Relaxed crystal structures

RbCdAuSe2 (Cmme), relaxed in r2SCAN+rVV10:
{"group": "Cmme", "cell": {"a": 6.568, "b": 14.186, "c": 6.125}, "sites": [["Rb", "4g", 0, 0.25, 0.2733], ["Cd", "4a", 0.25, 0, 0], ["Au", "4d", 0, 0, 0.5], ["Se", "8m", 0, 0.1195, 0.7842]]}

CdAu2Se2 (C222), relaxed in r2SCAN+rVV10:
{"group": "C222", "cell": {"a": 7.191, "b": 5.699, "c": 6.547}, "sites": [["Cd", "2a", 0, 0, 0], ["Au", "4f", 0.3001, 0, 0.5], ["Se", "4k", 0.25, 0.25, 0.2017]]}

RbAuSe3 (C2/c), relaxed in r2SCAN+rVV10:
{"group": "C2/c", "cell": {"a": 6.584, "b": 12.351, "c": 8.598, "beta": 122.22}, "sites": [["Rb", "4e", 0, 0.0898, 0.25], ["Au", "4e", 0, 0.8147, 0.25], ["Se", "4e", 0, 0.4482, 0.25], ["Se", "8f", 0.4332, 0.8287, 0.4409]]}

RbAuSe3 (C2/c), relaxed in r2SCAN:
{"group": "C2/c", "cell": {"a": 6.68, "b": 12.621, "c": 8.819, "beta": 122.75}, "sites": [["Rb", "4e", 0, 0.0899, 0.25], ["Au", "4e", 0, 0.8154, 0.25], ["Se", "4e", 0, 0.4418, 0.25], ["Se", "8f", 0.4301, 0.827, 0.4349]]}

AuSe (C2/m), relaxed in r2SCAN+rVV10:
{"group": "C2/m", "cell": {"a": 5.719, "b": 7.114, "c": 4.711, "beta": 107.03}, "sites": [["Au", "4e", 0.25, 0.25, 0], ["Se", "4i", 0.2813, 0, 0.3678]]}

RbAu2Se2 (C2/m), relaxed in r2SCAN+rVV10:
{"group": "C2/m", "cell": {"a": 6.457, "b": 6.877, "c": 12.623, "beta": 100.41}, "sites": [["Rb", "4i", 0.2109, 0, 0.3943], ["Au", "8j", 0.1716, 0.2665, 0.1748], ["Se", "4i", 0.1812, 0, 0.0489], ["Se", "4i", 0.1889, 0.5, 0.3241]]}

RbAuSe3 (C2/c), relaxed in r2SCAN+rVV10:
{"group": "C2/c", "cell": {"a": 7.542, "b": 11.276, "c": 8.251, "beta": 122.39}, "sites": [["Rb", "4e", 0, 0.0687, 0.25], ["Au", "4c", 0.25, 0.25, 0], ["Se", "4e", 0, 0.43, 0.25], ["Se", "8f", 0.2921, 0.312, 0.3031]]}

RbAuSe (Pmma), relaxed in r2SCAN+rVV10:
{"group": "Pmma", "cell": {"a": 5.768, "b": 4.728, "c": 6.848}, "sites": [["Rb", "2f", 0.25, 0.5, 0.6857], ["Au", "2a", 0, 0, 0], ["Se", "2e", 0.25, 0, 0.291]]}

RbAuSe (Cmme), relaxed in r2SCAN+rVV10:
{"group": "Cmme", "cell": {"a": 6.661, "b": 6.789, "c": 8.053}, "sites": [["Rb", "4g", 0, 0.25, 0.6566], ["Au", "4c", 0, 0, 0], ["Se", "4g", 0, 0.25, 0.2224]]}

AuSe (C2/m), relaxed in r2SCAN+rVV10:
{"group": "C2/m", "cell": {"a": 12.225, "b": 3.725, "c": 8.444, "beta": 102.22}, "sites": [["Au", "4i", 0.1499, 0, 0.0121], ["Au", "4i", 0.037, 0.5, 0.2963], ["Se", "4i", 0.1747, 0, 0.3064], ["Se", "4i", 0.8988, 0, 0.2824]]}
